Relaxed structures: amorphous SiO2/HfO2 with an oxide layer of 75% Pa and 25% Sc

Each slab has the added oxide between SiO2 below and HfO2 above. Learned potentials melted, quenched and relaxed it. DFT then relaxed only its middle, for up to 12 steps.

A slab (Hf24O114Pa6Sc2Si24), relaxed in r2SCAN:
170
Lattice="10.5 0 0 0 10.5 0 0 0 29" pbc="T T F"
O 5.556 5.339 5.17
O 2.915 6.08 5.197
O 3.831 10.454 5.21
O 4.749 7.971 5.291
O 6.627 9.704 5.314
O 1.243 9.675 5.445
O 7.293 3.114 5.723
Si 4.431 6.442 5.676
O 9.223 9.119 5.713
Si 5.069 9.499 5.75
O 1.045 4.351 5.831
O 0.517 7.113 5.83
Si 2.395 0.167 6.008
O 1.891 1.73 6.063
O 9.864 2.401 6.134
Si 1.555 5.878 6.087
Si 6.113 4.17 6.169
Si 0.204 8.68 6.221
Si 7.862 9.688 6.391
Si 0.844 2.901 6.567
O 4.822 3.277 6.641
Si 8.362 2.306 6.7
O 8.015 0.734 6.879
O 4.457 6.346 7.29
O 5.171 9.845 7.349
O 6.718 4.893 7.508
O 2.683 10.059 7.495
O 7.599 8.615 7.606
O 1.917 5.953 7.668
O 0.293 8.938 7.828
Si 4.509 2.993 8.221
O 8.348 3.036 8.171
O 0.941 3.118 8.181
Si 4.021 10.445 8.33
O 3.85 1.557 8.42
Si 3.371 5.82 8.353
Si 7.117 3.914 8.751
O 3.652 4.265 8.77
O 5.892 2.906 9.042
Si 7.534 8.325 9.161
Si 10.412 8.934 9.4
O 6.756 7.011 9.585
O 9.083 7.946 9.564
Si 0.509 3.596 9.654
O 10.356 5.043 9.725
O 9.848 10.406 9.734
O 3.533 6.521 9.829
O 3.996 10.049 9.909
O 6.968 9.574 9.999
O 7.414 4.67 10.115
O 1.687 0.705 10.258
O 10.05 2.439 10.267
Si 0.138 0.997 10.631
O 1.832 3.509 10.552
O 0.78 8.238 10.579
Si 6.95 6.02 10.868
Sc 10.037 6.508 10.9
Si 3.061 0.326 11.036
Si 4.018 6.046 11.337
O 4.012 4.434 11.489
O 3.65 1.78 11.551
Si 6.998 9.985 11.555
O 6.633 1.036 11.749
Si 2.93 3.26 11.68
O 5.587 6.295 11.659
O 8.174 6.309 11.922
O 8.475 9.701 12.148
O 0.008 0.805 12.22
O 2.781 9.823 12.278
O 0.629 6.277 12.492
O 3.184 6.848 12.478
O 6.003 9.075 12.483
O 6.93 3.962 12.643
O 2.218 3.488 13.09
Pa 1.619 8.202 13.126
Si 9.479 10.469 13.165
Pa 6.344 2.215 13.501
Hf 7.981 5.245 13.838
O 10.4 9.308 13.824
O 9.779 4.275 13.855
Hf 1.22 4.927 14.024
O 8.741 1.095 14.091
Si 5.958 9.233 14.097
O 4.725 3.02 14.209
O 5.368 0.228 14.469
O 8.761 6.801 14.843
O 4.865 8.266 14.82
O 7.377 9.101 14.821
O 1.085 6.724 14.91
O 7.61 3.449 15.044
O 3.3 5.17 15.207
O 2.305 8.784 15.153
O 2.827 1.259 15.26
O 6.44 5.686 15.302
O 1.229 3.458 15.465
Pa 9.709 2.678 15.564
Hf 3.283 3.103 15.732
Hf 3.685 10.125 15.671
Hf 4.609 6.491 15.947
Pa 7.991 7.821 16.432
O 9.708 4.535 16.582
O 10.448 1.177 16.7
Hf 1.373 7.497 16.721
O 5.295 2.763 16.779
Hf 6.766 4.13 16.831
O 6.055 7.719 17.32
O 8.23 2.679 17.445
O 3.24 7.14 17.369
O 9.924 7.309 17.406
O 5.129 5.318 17.519
O 1.214 9.297 17.559
O 3.854 10.159 17.576
O 2.943 2.91 17.736
O 7.795 5.823 17.806
O 8.43 9.568 17.856
O 1.294 5.708 18.13
Hf 10.289 0.015 18.222
Hf 9.824 5.421 18.244
Pa 4.548 2.571 18.898
O 6.478 3.894 19.042
O 6.456 1.214 19.22
Pa 6.131 6.419 19.219
Hf 2.662 9.776 19.196
Hf 2.756 6.319 19.344
O 1.254 0.57 19.382
Hf 7.981 2.578 19.401
Sc 7.336 9.921 19.574
O 8.994 0.782 19.784
O 9.223 4.239 19.77
O 3.951 4.609 19.846
O 4.403 7.61 19.776
O 7.447 7.86 19.775
O 1.866 7.969 19.756
O 3.91 0.81 19.896
O 0.292 2.614 21.471
O 5.542 2.614 21.469
O 0.293 6.115 21.473
O 5.543 6.116 21.471
O 0.296 9.609 21.475
O 5.543 9.612 21.471
O 3.015 2.622 21.665
O 8.264 2.613 21.663
O 3.014 6.125 21.666
O 8.265 6.117 21.667
O 3.015 9.62 21.666
O 8.267 9.614 21.666
Hf 4.13 0.87 21.952
Hf 9.381 0.865 21.953
Hf 4.13 4.373 21.953
Hf 9.38 4.366 21.953
Hf 4.133 7.871 21.955
Hf 9.384 7.866 21.958
Hf 1.545 2.621 23.055
Hf 6.792 2.614 23.053
Hf 1.544 6.121 23.058
Hf 6.795 6.115 23.056
Hf 1.547 9.618 23.059
Hf 6.796 9.614 23.056
O 0.249 0.871 23.428
O 5.497 0.868 23.427
O 0.249 4.371 23.428
O 5.499 4.369 23.427
O 0.253 7.865 23.434
O 5.503 7.866 23.429
O 2.691 0.872 23.477
O 7.94 0.864 23.477
O 2.691 4.372 23.479
O 7.94 4.363 23.476
O 2.696 7.873 23.485
O 7.945 7.866 23.483

A slab (Hf24O114Pa6Sc2Si24), relaxed in r2SCAN:
170
Lattice="10.5 0 0 0 10.5 0 0 0 29" pbc="T T F"
O 7.792 6.409 5.06
O 9.318 0.576 5.173
O 6.5 4.325 5.213
O 5.131 6.697 5.168
O 0.735 9.336 5.197
O 4.4 3.028 5.25
O 9.634 3.344 5.344
O 1.735 3.892 5.435
O 7.236 1.981 5.499
O 2.828 7.731 5.457
Si 6.416 5.857 5.635
O 10.344 5.91 5.551
Si 8.843 1.992 5.834
Si 5.953 2.95 5.815
O 9.013 8.357 5.813
Si 9.833 9.723 5.91
Si 0.259 4.372 5.954
Si 9.035 6.769 6.015
Si 2.049 9.017 6.055
Si 3.193 3.701 6.163
O 2.794 10.474 6.162
Si 3.943 6.858 6.27
O 3.531 5.275 6.644
O 3.059 2.506 7.285
O 6.294 5.914 7.264
O 9.304 1.963 7.403
O 5.747 2.725 7.404
Si 2.815 0.906 7.515
O 4.352 7.884 7.507
O 1.593 8.544 7.537
O 9.842 10.011 7.51
O 0.318 4.396 7.582
O 8.743 6.346 7.588
Si 10.226 0.905 8.237
O 1.346 0.961 8.206
O 3.918 0.04 8.4
Si 7.461 5.685 8.366
O 7.516 4.09 8.683
Si 4.228 8.943 8.766
Si 6.083 3.303 8.878
Si 0.946 4.851 9.018
O 1.273 6.459 9.077
Si 1.52 8.056 9.067
O 2.316 4.008 9.265
O 4.922 4.347 9.393
O 8.226 8.94 9.502
O 5.61 8.811 9.574
O 9.719 0.686 9.747
O 7.086 6.551 9.652
O 2.985 8.404 9.687
O 0.377 8.802 9.93
O 6.161 2.116 9.975
Si 6.97 8.105 10.099
Si 9.499 9.629 10.211
Si 3.563 4.133 10.291
O 0.072 4.647 10.374
O 3.926 2.812 11.188
O 3.075 5.352 11.277
Si 5.326 1.959 11.376
O 9.564 6.971 11.685
O 7.071 8.058 11.699
O 5.038 0.46 11.844
O 9.164 9.797 11.786
Pa 0.553 5.766 12.172
O 1.026 1.489 12.411
O 6.259 2.56 12.592
O 5.534 5.04 12.739
Hf 4.057 6.32 12.803
O 2.05 7.425 12.822
O 4.833 8.075 12.841
Sc 10.019 0.534 13.096
O 1.237 4.051 13.269
Pa 8.418 8.055 13.311
Si 5.937 3.764 13.632
Si 1.194 2.486 13.656
O 0.332 9.338 13.713
O 2.962 9.859 13.674
Pa 5.099 9.893 13.732
Si 1.833 8.729 13.824
O 7.235 9.735 13.9
O 10.194 6.455 14.079
O 10.288 2.109 14.521
O 7.277 6.687 14.454
O 4.759 3.316 14.647
O 7.225 4.095 14.576
O 3.661 5.964 14.656
O 2.236 2.028 14.836
O 1.937 8.172 15.385
Si 7.267 5.449 15.494
O 5.049 0.68 15.636
O 9.07 8.414 15.562
O 4.8 8.556 15.728
Hf 3.878 2.336 16.058
Pa 10.401 7.165 16.15
Hf 3.501 7.027 16.224
Sc 0.682 2.249 16.386
O 8.685 5.395 16.354
O 6.028 5.524 16.55
O 1.579 5.991 16.577
O 2.263 3.325 16.995
Pa 5.365 9.868 17.462
O 3.393 0.741 17.67
O 7.051 0.571 17.791
O 0.532 0.859 17.756
O 4.562 3.069 17.849
O 6.679 8.337 17.833
O 0.515 8.542 17.926
O -0.001 3.387 17.96
O 7.219 3.354 18.032
O 3.696 5.777 17.98
O 3.444 8.512 17.986
Hf 8.811 4.537 18.27
Hf 1.718 4.838 18.297
Hf 5.608 4.776 18.408
Hf 1.906 10.022 18.409
O 10.309 5.965 18.485
O 7.507 5.788 18.991
Pa 7.18 1.732 19.519
Hf 3.719 2.108 19.529
O 5.233 0.796 19.597
Hf 0.19 2.023 19.611
Hf 6.991 7.587 19.647
Hf 3.675 7.305 19.671
Hf 0.242 7.553 19.665
O 9.076 0.887 19.79
O 1.926 6.265 19.799
O 1.962 0.929 19.885
O 1.979 3.495 19.915
O 5.319 6.208 19.86
O 5.384 3.424 20.12
O 9.028 3.482 20.075
O 8.888 8.327 20.067
O 5.312 8.721 20.096
O 1.895 8.8 20.114
O 0.162 2.304 21.761
O 3.66 2.305 21.761
O 7.161 2.306 21.762
O 0.162 7.555 21.753
O 3.663 7.556 21.752
O 7.164 7.556 21.754
O 3.659 4.831 21.948
O 3.667 10.084 21.949
O 7.165 10.085 21.947
O 0.163 4.831 21.951
O 7.161 4.832 21.95
O 0.162 10.083 21.95
Hf 1.91 3.714 22.243
Hf 5.41 3.716 22.24
Hf 8.911 3.716 22.241
Hf 1.914 8.968 22.233
Hf 5.415 8.968 22.233
Hf 8.913 8.967 22.236
Hf 0.163 1.051 23.344
Hf 3.665 1.051 23.343
Hf 7.164 1.052 23.344
Hf 0.164 6.303 23.338
Hf 3.661 6.304 23.336
Hf 7.162 6.304 23.338
O 1.91 2.344 23.718
O 5.408 2.348 23.716
O 8.914 2.346 23.716
O 1.911 7.596 23.705
O 5.412 7.599 23.708
O 8.915 7.597 23.71
O 1.913 5.154 23.767
O 5.41 5.158 23.762
O 8.911 5.156 23.765
O 1.915 10.402 23.763
O 5.417 10.405 23.765
O 8.911 10.403 23.768

A slab (Hf24O114Pa6Sc2Si24), relaxed in r2SCAN:
170
Lattice="10.5 0 0 0 10.5 0 0 0 29" pbc="T T F"
O 3.676 7.601 5.011
O 3.082 10.198 5.145
O 5.307 5.463 5.226
O 2.122 2.226 5.308
O 2.661 4.949 5.301
O 0.123 4.007 5.503
O 5.762 9.239 5.518
Si 3.829 6.07 5.608
O 0.396 0.261 5.736
Si 4.127 9.036 5.69
O 7.866 4.524 5.76
O 7.292 7.121 5.751
O 8.358 9.813 5.815
Si 1.979 0.696 5.883
O 8.884 2.026 5.861
Si 1.704 3.715 5.864
Si 6.698 5.622 6.107
Si 9.169 3.607 6.185
Si 7.172 8.71 6.184
Si 9.377 0.523 6.313
O 3.804 6.419 7.191
O 4.008 9.13 7.307
O 2.336 0.606 7.478
O 1.901 3.538 7.467
O 6.119 5.39 7.659
O 9.402 3.874 7.77
O 7.287 8.563 7.818
O 9.405 0.626 7.94
O 8.967 6.445 8.054
Si 3.455 10.267 8.302
Si 4.685 5.792 8.382
Si 9.754 5.168 8.675
O 0.86 5.498 8.727
Si 8.414 7.812 8.728
O 4.608 0.813 8.825
Si 2.077 4.295 8.853
O 9.766 8.729 8.886
O 3.687 4.627 8.953
Si 9.879 10.308 9.233
O 4.483 7.062 9.356
O 0.768 0.535 9.675
O 3.223 9.403 9.687
O 1.8 3.097 9.929
O 6.75 1.97 10.234
O 9.211 5.051 10.182
O 7.635 7.62 10.177
Si 5.364 1.028 10.272
O 8.854 0.048 10.443
Si 3.84 8.078 10.426
Si 0.849 1.933 10.522
O 9.839 2.566 10.559
O 5.944 5.764 10.924
O 6.273 10.285 10.876
Si 7.576 0.781 11.071
Si 9.559 3.977 11.324
Si 6.508 7.274 11.311
O 2.572 7.538 11.318
O 5.118 8.175 11.434
O 4.389 1.479 11.528
O 3.338 4.772 11.484
O 0.204 8.932 11.695
Si 4.903 5.03 11.9
O 1.17 1.478 12.045
O 0.41 4.353 12.125
O 5.605 3.626 12.195
O 8.318 3.869 12.326
Si 1.447 8.117 12.345
O 8.125 1.064 12.569
Si 4.785 2.375 12.845
O 7.013 7.131 12.858
Pa 10.394 0.089 13.079
Pa 2.156 4.815 13.224
O 0.925 6.838 13.25
O 4.546 5.835 13.294
O 1.977 9.298 13.321
O 3.559 3.045 13.708
O 5.867 1.912 13.973
O 9.233 8.871 13.986
Pa 7.929 2.933 14.14
O 9.745 1.773 14.344
Sc 9.623 6.662 14.489
O 9.296 4.693 14.679
O 6.462 9.222 14.702
Pa 5.775 6.964 14.752
O 6.467 4.488 14.944
O 1.47 4.445 15.028
O 0.709 0.042 15.143
O 4.104 8.129 15.118
Si 8.028 9.012 15.086
O 3.919 0.498 15.275
Sc 2.441 9.535 15.297
O 7.936 7.404 15.486
Pa 4.812 3.504 15.916
O 4.277 5.657 16.04
O 8.374 10.227 16.075
O 1.71 7.853 16.163
O 8.751 2.775 16.307
Hf 10.369 4.328 16.432
O 10.199 6.359 16.366
Hf 10.008 0.937 16.521
Pa 5.321 10.331 16.485
O 6.289 1.934 16.648
Hf 3.447 7.269 17.095
O 0.666 2.524 17.176
O 3.534 2.758 17.181
O 5.508 7.879 17.203
O 3.353 9.484 17.394
Hf 0.239 7.771 17.713
O 0.29 9.937 17.724
O 5.969 4.13 17.786
O 1.818 4.99 17.805
Hf 7.645 2.849 18.023
O 8.968 4.508 18.034
O 8.889 8.188 18.279
O 6 10.157 18.335
O 8.743 1.179 18.476
Hf 2.06 2.931 18.643
O 2.062 7.624 18.679
O 4.187 6.43 19.012
O 2.354 1.12 19.169
Hf 5.772 8.3 19.202
Hf 2.281 9.722 19.312
O 0.042 6.427 19.417
Hf 9.101 9.861 19.37
Hf 5.446 4.939 19.509
O 6.882 6.475 19.486
Hf 1.968 5.732 19.635
Hf 8.717 5.651 19.636
O 7.386 3.857 19.946
O 3.662 3.953 19.881
O 0.784 3.87 19.962
O 4.007 8.96 20.019
O 0.397 9.162 20.045
O 7.414 9.05 20.099
O 2.141 5.054 21.64
O 5.643 5.057 21.642
O 9.132 5.055 21.644
O 2.139 10.303 21.636
O 5.639 10.305 21.63
O 9.13 10.304 21.632
O 2.144 2.525 21.829
O 5.64 2.528 21.834
O 9.139 2.529 21.832
O 2.142 7.775 21.832
O 5.645 7.775 21.835
O 9.141 7.775 21.832
Hf 0.392 3.642 22.121
Hf 3.892 3.642 22.123
Hf 7.39 3.645 22.126
Hf 0.391 8.89 22.117
Hf 3.894 8.889 22.116
Hf 7.392 8.891 22.116
Hf 2.141 1.053 23.219
Hf 5.64 1.051 23.219
Hf 9.138 1.054 23.218
Hf 2.143 6.305 23.224
Hf 5.644 6.304 23.229
Hf 9.141 6.305 23.228
O 0.392 2.198 23.641
O 3.889 2.197 23.648
O 7.39 2.2 23.648
O 0.393 5.008 23.596
O 3.892 5.007 23.598
O 7.389 5.008 23.606
O 3.893 7.45 23.646
O 0.392 7.451 23.646
O 0.384 10.258 23.589
O 3.893 10.255 23.589
O 7.386 10.258 23.59
O 7.394 7.453 23.65

A slab (Hf24O114Pa6Sc2Si24), relaxed in r2SCAN:
170
Lattice="10.5 0 0 0 10.5 0 0 0 30" pbc="T T F"
O 2.317 4.683 5.404
O 4.77 3.497 5.597
O 10.159 4.002 5.566
O 4.715 6.122 5.674
O 7.372 3.883 5.956
Si 3.841 4.795 5.996
O 1.594 2.268 6.177
Si 1.159 3.825 6.192
O 6.919 7.622 6.208
O 6.469 1.469 6.429
O 2.811 0.039 6.55
Si 6.066 3.047 6.48
Si 8.874 3.632 6.518
O 8.157 9.908 6.551
Si 5.41 7.195 6.684
O 8.982 2.022 6.811
O 4.389 8.449 6.752
O 9.612 7.793 6.964
Si 7.846 0.887 7.107
Si 8.081 8.376 7.092
Si 2.26 1.358 7.326
Si 3.17 9.232 7.443
O 3.602 4.779 7.595
O 1.856 8.238 7.61
O 1.033 4.197 7.779
O 8.996 4.578 7.84
O 3.384 2.216 8.139
O 5.712 3.369 8.052
Si 0.318 7.854 8.085
O 5.585 6.609 8.199
O 1.217 0.791 8.429
Si 4.162 3.597 8.538
O 7.768 0.681 8.692
Si 10.361 4.846 8.693
O 7.567 8.204 8.651
O 3.718 9.927 8.819
O 0.245 6.421 8.859
O 10.392 9.069 9.062
Si 6.72 6.958 9.371
Si 0.48 10.489 9.605
O 7.597 5.645 9.726
O 7.968 2.92 9.865
Si 8.275 1.356 10.066
O 4.182 3.802 10.113
O 9.839 0.918 10.243
O 9.96 4.434 10.203
Si 3.301 10.258 10.34
Si 8.325 4.378 10.494
O 1.705 10.235 10.646
O 4.028 1.142 10.712
O 6.11 7.376 10.87
Si 4.159 2.642 11.255
O 3.907 9.125 11.306
O 7.545 0.85 11.417
O 7.866 4.372 12.011
O 2.883 3.018 12.134
O 5.491 2.719 12.16
O 2.285 7.165 12.22
Si 6.198 7.627 12.494
Si 3.308 8.37 12.591
O 10.152 6.832 12.827
O 7.195 8.863 12.859
Sc 6.335 4.389 13.221
O 1.516 4.85 13.217
Si 1.165 6.421 13.157
Pa 6.645 1.052 13.317
O 4.715 7.79 13.254
Si 2.94 4.069 13.356
O 6.916 6.471 13.424
O 4.274 4.968 13.541
O 2.555 9.332 13.628
Hf 8.725 7.813 13.91
O 10.016 9.239 14.161
O 6.878 2.807 14.27
O 4.842 0.298 14.518
O 2.886 3.084 14.644
O 1.532 6.874 14.737
O 7.831 0.303 14.796
Hf 1.2 9.04 15.051
O 9.434 6.325 15.339
O 7.955 8.312 15.864
O 1.382 0.307 16.029
Pa 4.227 6.838 16.028
Si 2.49 3.388 16.156
O 3.086 8.529 16.157
Pa 4.103 0.118 16.344
O 0.853 3.403 16.344
O 5.756 5.667 16.339
O 2.826 4.975 16.533
O 8.315 4.504 16.616
Pa 0.411 5.851 16.651
Sc 7.749 6.435 16.676
O 0.568 8.005 16.741
Hf 7.83 10.205 16.661
O 5.47 8.53 16.825
O 3.079 2.066 16.921
O 5.976 0.909 16.953
O 8.708 1.732 16.955
Pa 0.439 1.397 17.569
Si 8.308 3.22 17.553
O 9.633 9.995 17.743
O 9.395 6.599 18.108
O 6.946 3.176 18.45
O 4.293 6.659 18.441
O 9.658 3.429 18.459
O 6.825 6.673 18.543
O 1.49 6.652 18.632
O 4.362 10.24 18.59
Hf 0.422 8.503 18.722
O 7.071 9.981 18.685
O 1.596 10.185 18.679
O 4.54 3.146 18.823
O 1.489 2.782 18.908
Hf 5.575 8.417 18.949
Hf 5.708 1.459 19.045
Hf 5.518 4.918 19.001
O 9.619 1.265 19.971
Hf 2.86 6.675 20.128
O 9.438 8.524 20.103
Pa 8.355 6.527 20.168
Hf 3.034 3.079 20.263
Hf 10.422 3.176 20.308
O 4.058 8.385 20.297
Hf 2.91 10.21 20.254
Hf 8.343 10.292 20.279
O 4.004 4.992 20.353
O 4.16 1.332 20.46
O 9.432 4.901 20.634
O 6.685 5.079 20.599
O 1.575 8.379 20.62
O 6.84 1.154 20.668
O 6.853 8.297 20.653
O 1.516 4.566 20.757
O 1.647 1.418 20.851
O 2.804 3.09 22.368
O 8.055 3.087 22.371
O 2.8 6.597 22.366
O 8.052 6.586 22.37
O 2.806 10.088 22.364
O 8.057 10.082 22.372
O 0.279 3.09 22.56
O 5.531 3.088 22.565
O 0.275 6.591 22.559
O 5.527 6.588 22.562
O 0.28 10.089 22.559
O 5.532 10.088 22.564
Hf 1.397 1.339 22.849
Hf 1.396 8.34 22.848
Hf 6.647 1.337 22.857
Hf 1.393 4.842 22.85
Hf 6.643 4.84 22.856
Hf 6.645 8.338 22.855
Hf 4.059 10.087 23.949
Hf 4.059 3.087 23.952
Hf 9.311 3.087 23.953
Hf 4.056 6.59 23.95
Hf 9.309 6.588 23.952
Hf 9.314 10.085 23.951
O 2.768 1.341 24.321
O 8.02 1.34 24.327
O 2.764 4.844 24.321
O 8.018 4.84 24.326
O 2.767 8.345 24.322
O 8.018 8.337 24.328
O 5.208 1.337 24.378
O 10.46 1.337 24.372
O 5.205 4.839 24.378
O 10.458 4.839 24.375
O 5.207 8.336 24.377
O 10.46 8.339 24.375

A slab (Hf24O114Pa6Sc2Si24), relaxed in r2SCAN:
170
Lattice="10.5 0 0 0 10.5 0 0 0 30" pbc="T T F"
O 1.498 8.148 5.366
O 4.139 8.991 5.496
O 9.318 9.075 5.468
O 6.758 9.815 5.735
O 3.448 6.298 5.786
Si 2.994 7.885 5.969
Si 0.307 8.926 6.157
O 0.81 10.486 6.26
Si 5.265 9.789 6.422
Si 8.231 9.89 6.394
O 5.073 0.924 6.596
O 8.931 0.849 6.786
O 4.364 3.748 6.827
O 0.397 2.699 7.038
Si 3.603 5.219 7.047
Si 0.012 1.104 7.149
Si 4.455 2.186 7.433
O 2.082 4.79 7.477
O 2.952 1.601 7.632
O 2.825 8.132 7.577
O 10.45 8.149 7.575
O 5.263 8.869 7.799
O 8.076 9.159 7.827
Si 1.056 3.74 8.147
O 4.382 6.175 8.154
O 8.307 6.559 8.246
Si 4.171 7.804 8.435
Si 9.045 8.014 8.405
O 0.596 0.721 8.647
O 5.297 2.321 8.832
O 6.665 4.502 8.947
Si 2.056 1.378 8.965
O 10.365 4.466 8.953
O 1.793 2.92 9.385
Si 7.591 5.723 9.453
Si 5.701 3.527 9.833
O 2.914 0.43 9.947
O 3.948 8.317 9.941
O 9.375 8.36 9.945
O 6.657 6.78 10.274
O 1.466 8.785 10.291
O 4.443 4.395 10.449
Si 9.97 4.27 10.565
O 8.566 5.079 10.572
Si 2.917 9.418 10.553
Si 10.487 9.022 10.911
O 9.825 2.73 11.096
O 6.428 2.864 11.089
O 10.315 0.096 11.206
O 0.421 5.064 11.626
O 7.981 0.956 11.848
Si 9.546 1.332 11.918
Si 6.505 6.905 11.871
Si 4.226 4.896 11.984
O 3.281 9.598 12.116
O 5.388 0.735 12.324
Si 6.649 1.774 12.273
O 3.155 6.084 12.344
O 0.01 8.15 12.261
O 5.537 8.102 12.338
O 5.657 5.59 12.469
O 7.924 7.17 12.592
O 3.793 3.619 12.861
Si 4.154 0.067 13.107
Pa 0.904 6.493 13.146
O 10.046 1.369 13.48
O 3.156 1.211 13.67
O 6.856 2.512 13.661
Pa 4.332 7.521 13.982
O 2.153 7.764 14.062
Si 3.384 2.747 14.162
Si 8.109 7.613 14.165
O 4.502 9.584 14.346
O 9.615 7.122 14.564
O 7.861 9.143 14.63
O 1.844 3.048 14.66
O 6.926 6.737 14.916
O 0.921 5.453 15.179
O 3.9 6.057 15.283
O 4.385 2.96 15.362
Pa 0.156 0.874 15.465
Sc 6.303 2.498 15.512
Si 1.16 3.999 15.801
O 0.545 9.549 15.752
O 6.226 0.718 16.157
O 10.408 3.039 16.201
Sc 0.031 7.29 16.494
Hf 7.316 9.688 16.506
O 7.697 3.57 16.591
O 8.982 0.873 16.739
O 9.275 5.684 17.023
Pa 7.305 5.864 16.958
O 2.151 4.148 17.088
O 5.932 8.325 17.072
O 8.899 8.355 17.147
O 5.426 5.149 17.174
Hf 3.458 5.766 17.205
O 2.052 7.311 17.191
Pa 8.975 2.792 18.135
O 0.675 1.674 18.481
O 7.004 1.905 18.73
O 0.14 7.131 18.774
O 3.978 7.056 18.761
O 7.322 9.746 18.846
O 3.839 1.983 18.901
O 0.193 4.129 18.942
O 7.304 7.108 18.924
O 3.761 9.6 18.947
O 3.738 4.514 18.991
O 7.303 4.464 18.985
Hf 2.08 8.356 19.025
O 0.36 9.562 18.958
Hf 5.551 8.424 19.102
Hf 2.055 3.072 19.151
Hf 9.043 8.453 19.206
Hf 5.502 3.152 19.321
O 9.104 1.682 20.091
Hf 0.36 0.54 20.327
Hf 3.779 0.532 20.434
Hf 7.288 0.612 20.397
Pa 0.184 5.698 20.385
Hf 7.28 5.803 20.527
Hf 3.853 5.867 20.518
O 2.105 6.985 20.5
O 2.02 1.726 20.678
O 5.541 7.01 20.704
O 8.981 7.047 20.736
O 5.549 1.767 20.774
O 5.583 9.737 20.822
O 2.047 4.409 20.88
O 5.519 4.456 20.923
O 2.067 9.701 20.888
O 9.019 9.774 20.881
O 8.973 4.51 21.002
O 0.289 0.365 22.595
O 3.774 0.357 22.589
O 7.294 0.359 22.594
O 0.291 5.614 22.59
O 3.79 5.61 22.593
O 7.272 5.613 22.595
O 0.284 3.091 22.792
O 3.783 3.081 22.776
O 7.279 3.087 22.782
O 0.289 8.337 22.782
O 3.787 8.333 22.784
O 7.291 8.337 22.792
Hf 2.037 4.204 23.073
Hf 5.529 4.206 23.077
Hf 9.032 4.202 23.075
Hf 5.537 9.448 23.073
Hf 2.038 9.455 23.075
Hf 9.041 9.456 23.081
Hf 0.285 1.618 24.178
Hf 3.781 1.617 24.171
Hf 7.282 1.62 24.173
Hf 0.289 6.87 24.172
Hf 3.786 6.867 24.177
Hf 7.285 6.866 24.179
O 5.532 0.326 24.537
O 2.039 5.577 24.544
O 9.034 5.577 24.541
O 2.033 0.326 24.55
O 9.039 0.328 24.552
O 2.039 2.769 24.601
O 5.529 2.767 24.601
O 9.027 2.767 24.6
O 5.532 5.574 24.555
O 2.036 8.019 24.603
O 5.536 8.017 24.604
O 9.041 8.017 24.604
